Relaxed structures from a DFT study of the Si-terminated fluorite CoSi2(111) / 7 atomic planes of Ta-terminated rock-salt TaN(111) / Si-terminated fluorite CoSi2(111) junction

They can include metastable forms and reference structures, such as a clean host or a free molecule. Learned potentials proposed many of the starting structures, and made any amorphous part.

The stack (73 Co, 39 N, 146 Si and 52 Ta atoms), relaxed in r2SCAN under constraints:
310
Lattice="11.2537 0 0 -5.6269 9.746 0 0 0 47" pbc="T T F"
Si 1.876 1.083 6.5
Si 5.627 1.083 6.5
Si 9.378 1.083 6.5
Si 0 4.332 6.5
Si 3.751 4.332 6.5
Si 7.502 4.332 6.5
Si -1.876 7.58 6.5
Si 1.876 7.58 6.5
Si 5.627 7.58 6.5
Co 0 0 7.272
Co 3.751 0 7.272
Co 7.502 0 7.272
Co -1.876 3.249 7.272
Co 1.876 3.249 7.272
Co 5.627 3.249 7.272
Co -3.751 6.497 7.272
Co 0 6.497 7.272
Co 3.751 6.497 7.272
Si 0 2.166 8.043
Si 3.751 2.166 8.043
Si 7.502 2.166 8.043
Si -1.876 5.414 8.043
Si 1.876 5.414 8.043
Si 5.627 5.414 8.043
Si -3.751 8.663 8.043
Si 0 8.663 8.043
Si 3.751 8.663 8.043
Si 0 0 9.574
Si 3.751 0 9.574
Si 7.502 0 9.574
Si -1.876 3.249 9.574
Si 1.876 3.249 9.574
Si 5.627 3.249 9.574
Si -3.751 6.497 9.574
Si 0 6.497 9.574
Si 3.751 6.497 9.574
Co 0 2.166 10.345
Co 3.751 2.166 10.345
Co 7.502 2.166 10.345
Co -1.876 5.414 10.345
Co 1.876 5.414 10.345
Co 5.627 5.414 10.345
Co -3.751 8.663 10.345
Co 0 8.663 10.345
Co 3.751 8.663 10.345
Si 1.876 1.083 11.117
Si 5.627 1.083 11.117
Si 9.378 1.083 11.117
Si 0 4.332 11.117
Si 3.751 4.332 11.117
Si 7.502 4.332 11.117
Si -1.876 7.58 11.117
Si 1.876 7.58 11.117
Si 5.627 7.58 11.117
Si -0.012 2.149 12.642
Si 3.742 2.193 12.638
Si -1.896 5.385 12.636
Si 1.912 5.427 12.644
Si 5.621 5.418 12.641
Si -3.76 8.608 12.64
Si 3.778 8.647 12.643
Si 0.013 8.667 12.645
Si 7.467 2.19 12.651
Co 1.878 1.036 13.367
Co 5.59 1.101 13.435
Co 9.338 1.073 13.401
Co 0.017 4.341 13.375
Co -1.858 7.534 13.388
Co 1.914 7.598 13.437
Co 3.769 4.355 13.502
Co 7.469 4.352 13.486
Co 5.629 7.552 13.505
Si 1.874 3.217 14.127
Si -1.869 3.256 14.134
Si 7.472 0.025 14.232
Si 0.056 6.476 14.195
Si -1.887 9.698 14.194
Si 5.581 9.745 14.183
Si 5.629 3.276 14.284
Si 3.767 6.49 14.301
Si 7.498 6.499 14.294
Si -1.799 7.487 15.549
Si 1.826 0.989 15.567
Si 5.549 1.119 15.628
Si 0.053 4.313 15.633
Si 1.948 7.611 15.632
Si 9.308 1.119 15.67
Si 3.75 4.337 15.786
Si 7.513 4.369 15.768
Si 5.588 7.586 15.783
Co 1.838 3.103 16.392
Co -1.828 3.289 16.389
Co 11.152 0.071 16.5
Co -2.005 9.554 16.538
Co 7.409 0.121 16.604
Co 0.146 6.437 16.557
Co 5.636 3.269 16.789
Co -3.641 6.546 16.785
Co 3.756 6.517 16.859
Si 3.702 2.169 17.16
Si -0.133 2.186 17.297
Si 1.89 5.124 17.304
Si 5.701 5.416 17.3
Si 7.678 2.336 17.35
Si -1.69 5.246 17.357
Si -4.158 8.609 17.449
Si 3.705 8.862 17.383
Si 5.479 0.216 17.806
Co 1.854 1.045 17.844
Si -1.356 7.708 17.795
Si 1.239 7.97 17.837
Ta 1.59 3.083 19.146
Ta -1.642 3.203 19.238
Ta 10.861 0.3 19.326
Ta 3.871 4.938 19.267
Ta 7.696 0.78 19.422
Ta 0.566 5.823 19.425
Ta 6.026 6.959 19.38
Ta 6.673 3.891 19.457
Ta 4.555 1.843 19.566
Ta -2.469 6.193 19.62
Ta 3.018 7.722 19.664
Ta -3.154 9.289 19.678
Ta -0.209 8.531 19.958
N 0.173 3.879 20.464
N 3.134 3.226 20.552
N 4.86 8.311 20.638
N 9.376 1.468 20.715
N 6.431 2.182 20.743
N 2.417 5.88 20.718
N 8.493 4.384 20.798
N 5.406 5.186 20.811
N 1.108 0.58 20.943
N -3.722 7.561 20.85
N 4.106 0.061 20.997
N -0.796 6.701 20.967
N 1.57 9.088 20.969
Ta -0.077 2.108 21.823
Ta 2.844 1.456 21.94
Ta 7.165 5.746 21.946
Ta 1.173 7.205 21.94
Ta 4.871 3.374 21.962
Ta 1.853 4.205 22.035
Ta -0.907 4.839 22.014
Ta 4.123 6.631 21.976
Ta 3.407 9.335 21.957
Ta 5.831 0.701 22.187
Ta 8.02 2.769 22.157
Ta -4.993 8.68 22.233
Ta -2.092 7.949 22.262
N 7.747 0.879 23.207
N 3.684 4.774 23.222
N 10.582 0.419 23.26
N -1.343 3.135 23.281
N 6.517 3.982 23.288
N 0.589 5.648 23.339
N -2.367 6.042 23.291
N 5.829 6.727 23.314
N -0.193 8.484 23.28
N -3.231 9.472 23.339
N 1.52 2.362 23.392
N 2.754 7.712 23.402
N 4.332 1.727 23.477
Ta 8.393 4.28 24.425
Ta 6.21 2.097 24.457
Ta 0.373 3.8 24.48
Ta -3.683 7.526 24.48
Ta 4.659 8.242 24.467
Ta 9.236 1.549 24.596
Ta 3.167 3.134 24.643
Ta 2.31 5.852 24.625
Ta -0.773 6.831 24.63
Ta 1.429 9.116 24.616
Ta 0.961 0.594 24.666
Ta 5.309 5.192 24.725
Ta -1.522 9.647 24.689
N -1.086 4.84 25.656
N 7.21 5.764 25.651
N 4.029 6.629 25.741
N 1.115 7.223 25.729
N 3.243 9.423 25.739
N -0.193 1.95 25.836
N 7.72 2.743 25.815
N 4.942 3.32 25.856
N 5.61 0.591 26.007
N -2.163 8.043 25.967
N -4.87 8.75 25.988
N 2.754 1.202 26.101
N 1.833 3.966 26.063
Ta -1.668 3.105 26.878
Ta 6.604 4.138 26.95
Ta -2.331 6.142 26.905
Ta 7.468 0.967 26.979
Ta 3.597 4.797 26.993
Ta 0.582 5.396 26.997
Ta 5.81 6.997 26.984
Ta -0.222 8.387 27.012
Ta 10.469 0.161 27.138
Ta 2.76 7.731 27.184
Ta 4.453 1.911 27.451
Ta 1.277 2.33 27.492
Ta -3.13 9.11 27.535
Si 8.457 0.025 29.101
Si 6.605 3.118 29.136
Si -0.796 3.656 29.07
Si 4.45 6.644 29.071
Si -3.185 6.706 29.093
Si 0.959 6.796 29.074
Si 4.623 0.028 29.175
Si 0.818 0.277 29.239
Si 2.882 3.436 29.171
Co 8.385 4.484 29.39
Co 10.271 1.451 29.481
Co 4.806 4.394 29.472
Co -1.176 7.629 29.477
Co 6.34 7.866 29.633
Co 6.499 1.068 29.712
Co 2.774 1.245 29.657
Co 1.04 4.562 29.674
Co 2.752 7.734 29.945
Si 4.677 2.275 30.535
Si 8.402 2.306 30.51
Si 0.91 2.407 30.534
Si -0.982 5.587 30.501
Si 6.477 5.582 30.491
Si -2.932 8.808 30.52
Si 2.851 5.563 30.585
Si 0.828 8.733 30.59
Si 4.576 8.898 30.593
Si 8.382 4.488 31.93
Si 2.764 1.243 32.025
Si 10.268 1.294 31.997
Si 0.916 4.519 32.037
Si 4.67 4.459 31.993
Si -1.041 7.715 31.996
Si 6.463 7.761 32.023
Si 6.514 1.197 32.051
Si 2.754 7.736 32.184
Co -1.004 5.558 32.745
Co 6.521 5.58 32.731
Co 0.888 2.339 32.773
Co 4.646 2.316 32.777
Co 8.379 2.339 32.751
Co 2.817 5.539 32.818
Co -2.889 8.813 32.763
Co 0.821 8.782 32.82
Co 4.63 8.892 32.819
Si 0.898 0.181 33.577
Si 4.604 0.158 33.578
Si 8.344 0.176 33.581
Si -0.999 3.412 33.573
Si 2.772 3.386 33.58
Si 6.518 3.419 33.572
Si -2.871 6.648 33.572
Si 0.885 6.613 33.582
Si 4.668 6.684 33.58
Si 0.886 2.327 35.098
Si 4.637 2.327 35.098
Si 8.388 2.327 35.098
Si -0.99 5.576 35.098
Si 2.762 5.576 35.098
Si 6.513 5.576 35.098
Si -2.865 8.824 35.098
Si 0.886 8.824 35.098
Si 4.637 8.824 35.098
Co 0.886 0.161 35.87
Co 4.637 0.161 35.87
Co 8.389 0.161 35.87
Co -0.99 3.41 35.87
Co 2.762 3.41 35.87
Co 6.513 3.41 35.87
Co -2.865 6.658 35.87
Co 0.886 6.658 35.87
Co 4.637 6.658 35.87
Si 2.762 1.244 36.642
Si 6.513 1.244 36.642
Si 10.264 1.244 36.642
Si 0.886 4.493 36.642
Si 4.637 4.493 36.642
Si 8.389 4.493 36.642
Si -0.99 7.741 36.642
Si 2.762 7.741 36.642
Si 6.513 7.741 36.642
Si 0.886 0.161 38.172
Si 4.637 0.161 38.172
Si 8.389 0.161 38.172
Si -0.99 3.41 38.172
Si 2.762 3.41 38.172
Si 6.513 3.41 38.172
Si -2.865 6.658 38.172
Si 0.886 6.658 38.172
Si 4.637 6.658 38.172
Co 2.762 1.244 38.944
Co 6.513 1.244 38.944
Co 10.264 1.244 38.944
Co 0.886 4.493 38.944
Co 4.637 4.493 38.944
Co 8.389 4.493 38.944
Co -0.99 7.741 38.944
Co 2.762 7.741 38.944
Co 6.513 7.741 38.944
Si 0.886 2.327 39.715
Si 4.637 2.327 39.715
Si 8.388 2.327 39.715
Si -0.99 5.576 39.715
Si 2.762 5.576 39.715
Si 6.513 5.576 39.715
Si -2.865 8.824 39.715
Si 0.886 8.824 39.715
Si 4.637 8.824 39.715

One of the parted halves (36 Co, 39 N, 72 Si and 52 Ta atoms), relaxed in r2SCAN with the first 54 atoms held:
199
Lattice="11.2537 0 0 -5.6269 9.746 0 0 0 47" pbc="T T F"
Si 1.876 1.083 6.5
Si 5.627 1.083 6.5
Si 9.378 1.083 6.5
Si 0 4.332 6.5
Si 3.751 4.332 6.5
Si 7.502 4.332 6.5
Si -1.876 7.58 6.5
Si 1.876 7.58 6.5
Si 5.627 7.58 6.5
Co 0 0 7.272
Co 3.751 0 7.272
Co 7.502 0 7.272
Co -1.876 3.249 7.272
Co 1.876 3.249 7.272
Co 5.627 3.249 7.272
Co -3.751 6.497 7.272
Co 0 6.497 7.272
Co 3.751 6.497 7.272
Si 0 2.166 8.043
Si 3.751 2.166 8.043
Si 7.502 2.166 8.043
Si -1.876 5.414 8.043
Si 1.876 5.414 8.043
Si 5.627 5.414 8.043
Si -3.751 8.663 8.043
Si 0 8.663 8.043
Si 3.751 8.663 8.043
Si 0 0 9.574
Si 3.751 0 9.574
Si 7.502 0 9.574
Si -1.876 3.249 9.574
Si 1.876 3.249 9.574
Si 5.627 3.249 9.574
Si -3.751 6.497 9.574
Si 0 6.497 9.574
Si 3.751 6.497 9.574
Co 0 2.166 10.345
Co 3.751 2.166 10.345
Co 7.502 2.166 10.345
Co -1.876 5.414 10.345
Co 1.876 5.414 10.345
Co 5.627 5.414 10.345
Co -3.751 8.663 10.345
Co 0 8.663 10.345
Co 3.751 8.663 10.345
Si 1.876 1.083 11.117
Si 5.627 1.083 11.117
Si 9.378 1.083 11.117
Si 0 4.332 11.117
Si 3.751 4.332 11.117
Si 7.502 4.332 11.117
Si -1.876 7.58 11.117
Si 1.876 7.58 11.117
Si 5.627 7.58 11.117
Si 0.007 2.18 12.643
Si 3.72 2.168 12.637
Si 7.47 2.186 12.636
Si -1.877 5.424 12.641
Si 1.873 5.393 12.638
Si 5.632 5.428 12.643
Si -3.756 8.646 12.647
Si -0.004 8.619 12.638
Si 3.776 8.68 12.642
Co 5.569 1.049 13.389
Co 1.859 1.065 13.437
Co 9.369 1.136 13.401
Co -0.004 4.338 13.449
Co 3.752 4.335 13.415
Co 1.919 7.542 13.407
Co 7.504 4.364 13.453
Co -1.887 7.566 13.491
Co 5.632 7.578 13.483
Si 1.864 9.744 14.048
Si 5.632 3.22 14.13
Si 11.212 0.015 14.194
Si 1.885 3.236 14.178
Si -1.885 3.279 14.213
Si 0.021 6.516 14.195
Si 3.778 6.467 14.239
Si -1.917 9.733 14.226
Si 7.487 6.505 14.285
Si 5.569 1.021 15.625
Si 9.299 1.143 15.643
Si 1.94 7.574 15.645
Si 1.844 1.069 15.688
Si 3.811 4.271 15.655
Si 7.511 4.338 15.706
Si 0.021 4.366 15.674
Si -1.884 7.606 15.738
Si 5.588 7.587 15.74
Co 1.839 9.727 16.29
Co 5.65 3.14 16.427
Co 11.1 0.079 16.533
Co 1.925 3.217 16.514
Co 0.13 6.543 16.596
Co -1.896 3.381 16.674
Co 3.876 6.401 16.732
Co -2.026 9.677 16.716
Co 7.472 6.521 16.875
Si -0.078 2.224 16.988
Si 1.959 5.4 16.976
Si -1.752 5.584 17.083
Si -4.013 8.739 17.122
Si 7.523 2.024 17.152
Si 3.924 2.052 17.248
Si 5.719 5.147 17.159
Si 3.581 8.673 17.164
Si 0.038 8.794 17.152
Ta 1.717 1.379 18.604
Ta 0.214 4.29 18.555
Ta 3.42 4.138 18.68
Ta 1.774 9.664 19.041
Ta 6.202 2.944 19.135
Ta 2.607 6.845 19.104
Ta 9.412 2.009 19.19
Ta -0.365 7.329 19.195
Ta 4.475 0.495 19.334
Ta -2.714 5.167 19.284
Ta 5.625 6.028 19.436
Ta -3.308 8.073 19.376
Ta 4.734 9.007 19.412
N 0.059 1.088 19.846
N 1.767 3.295 19.841
N -1.221 3.885 20.097
N 2.598 0.216 20.388
N 7.701 1.613 20.447
N 3.723 5.488 20.403
N 6.915 4.466 20.521
N 0.942 6.259 20.527
N 6.198 7.899 20.528
N 0.159 9.071 20.482
N 4.857 2.166 20.649
N -2.014 6.709 20.558
N 2.998 8.413 20.59
Ta 0.105 2.67 21.23
Ta 5.046 4.136 21.476
Ta 2.9 2.03 21.558
Ta 8.439 3.296 21.619
Ta 2.093 4.701 21.558
Ta -0.73 5.361 21.617
Ta 7.347 6.374 21.635
Ta 4.461 7.143 21.635
Ta -1.691 8.613 21.602
Ta -4.84 9.711 21.57
Ta 9.177 0.481 21.73
Ta 6.166 1.021 21.841
Ta 1.276 7.996 21.84
N 4.32 0.602 22.933
N 6.53 2.887 22.904
N 3.563 3.657 23.009
N -2.58 5.159 22.958
N 5.679 5.829 22.987
N 2.702 6.651 22.974
N -0.414 7.337 22.975
N -3.382 8.101 22.955
N 4.865 8.834 23.007
N 1.636 1.166 23.087
N 0.625 4.773 23.135
N 1.935 9.614 23.089
N 9.182 2.055 23.163
Ta -0.354 1.081 23.913
Ta 1.63 3.11 23.937
Ta -1.115 3.78 23.907
Ta 4.88 2.252 24.346
Ta 6.941 4.461 24.298
Ta 3.907 5.385 24.299
Ta 2.786 0.006 24.387
Ta -2.025 6.95 24.37
Ta 6.268 7.695 24.366
Ta 3.02 8.386 24.415
Ta 0.08 9.109 24.374
Ta 7.648 1.521 24.483
Ta 1.008 6.348 24.455
N 9.277 0.426 25.436
N 2.967 1.967 25.355
N 0.047 2.633 25.375
N 8.389 3.406 25.402
N 2.177 4.777 25.414
N -0.826 5.475 25.372
N 7.456 6.199 25.411
N -4.821 9.598 25.352
N 5.27 4.112 25.527
N 4.476 7.126 25.464
N -1.499 8.608 25.86
Ta 9.647 2.134 26.642
Ta 3.523 3.679 26.603
Ta 0.503 4.322 26.623
Ta -3.43 8.092 26.604
Ta 4.915 8.903 26.643
Ta 4.367 0.783 26.697
Ta 1.398 1.365 26.698
Ta 6.575 2.829 26.748
Ta -2.514 5.111 26.708
Ta 5.734 5.894 26.666
Ta 2.685 6.655 26.739
Ta -0.293 7.179 26.775
Ta 1.816 9.603 26.937
N 6.082 1.113 27.674
N 1.364 7.823 27.705

One of the parted halves (36 Co and 72 Si atoms), relaxed in r2SCAN with the first 54 atoms held:
108
Lattice="11.2537 0 0 -5.6269 9.746 0 0 0 47" pbc="T T F"
Si 0.502 0.176 34.795
Si 4.254 0.176 34.795
Si 8.005 0.176 34.795
Si -1.373 3.425 34.795
Si 2.378 3.425 34.795
Si 6.129 3.425 34.795
Si -3.249 6.674 34.795
Si 0.502 6.674 34.795
Si 4.254 6.674 34.795
Co 0.502 2.342 35.566
Co 4.254 2.342 35.566
Co 8.005 2.342 35.566
Co -1.373 5.591 35.566
Co 2.378 5.591 35.566
Co 6.129 5.591 35.566
Co -3.249 8.839 35.566
Co 0.502 8.839 35.566
Co 4.254 8.839 35.566
Si 2.378 1.259 36.338
Si 6.129 1.259 36.338
Si 9.881 1.259 36.338
Si 0.502 4.508 36.338
Si 4.254 4.508 36.338
Si 8.005 4.508 36.338
Si -1.373 7.757 36.338
Si 2.378 7.757 36.338
Si 6.129 7.757 36.338
Si 0.502 2.342 37.868
Si 4.254 2.342 37.868
Si 8.005 2.342 37.868
Si -1.373 5.591 37.868
Si 2.378 5.591 37.868
Si 6.129 5.591 37.868
Si -3.249 8.839 37.868
Si 0.502 8.839 37.868
Si 4.254 8.839 37.868
Co 2.378 1.259 38.64
Co 6.129 1.259 38.64
Co 9.881 1.259 38.64
Co 0.502 4.508 38.64
Co 4.254 4.508 38.64
Co 8.005 4.508 38.64
Co -1.373 7.757 38.64
Co 2.378 7.757 38.64
Co 6.129 7.757 38.64
Si 0.502 0.176 39.412
Si 4.254 0.176 39.412
Si 8.005 0.176 39.412
Si -1.373 3.425 39.412
Si 2.378 3.425 39.412
Si 6.129 3.425 39.412
Si -3.249 6.674 39.412
Si 0.502 6.674 39.412
Si 4.254 6.674 39.412
Si 0.517 2.354 28.778
Si 4.266 2.354 28.779
Si 8.018 2.354 28.778
Si -1.359 5.603 28.778
Si 2.392 5.604 28.779
Si 6.142 5.602 28.777
Si -3.235 8.85 28.779
Si 0.516 8.852 28.779
Si 4.267 8.852 28.777
Co 2.391 1.27 29.436
Co 6.143 1.271 29.437
Co 9.895 1.272 29.436
Co 0.517 4.52 29.436
Co 4.266 4.519 29.437
Co 8.019 4.52 29.436
Co -1.359 7.768 29.437
Co 2.391 7.77 29.437
Co 6.143 7.767 29.436
Si 0.515 0.186 30.198
Si 4.267 0.187 30.198
Si 8.019 0.189 30.198
Si -1.36 3.436 30.198
Si 2.391 3.435 30.198
Si 6.142 3.436 30.198
Si -3.236 6.684 30.198
Si 0.516 6.685 30.198
Si 4.267 6.685 30.198
Si 2.39 1.268 31.723
Si 6.141 1.268 31.723
Si 9.893 1.268 31.723
Si 0.515 4.517 31.723
Si 4.265 4.517 31.724
Si 8.017 4.517 31.723
Si -1.361 7.766 31.724
Si 2.39 7.766 31.724
Si 6.142 7.765 31.723
Co 0.516 0.186 32.501
Co 4.267 0.187 32.501
Co 8.018 0.187 32.501
Co -1.36 3.436 32.501
Co 2.391 3.435 32.501
Co 6.143 3.435 32.501
Co -3.236 6.684 32.501
Co 0.516 6.684 32.501
Co 4.267 6.684 32.501
Si 0.516 2.352 33.253
Si 4.267 2.353 33.254
Si 8.019 2.353 33.253
Si -1.36 5.601 33.254
Si 2.392 5.601 33.253
Si 6.143 5.601 33.254
Si -3.236 8.85 33.253
Si 0.516 8.85 33.254
Si 4.267 8.85 33.253
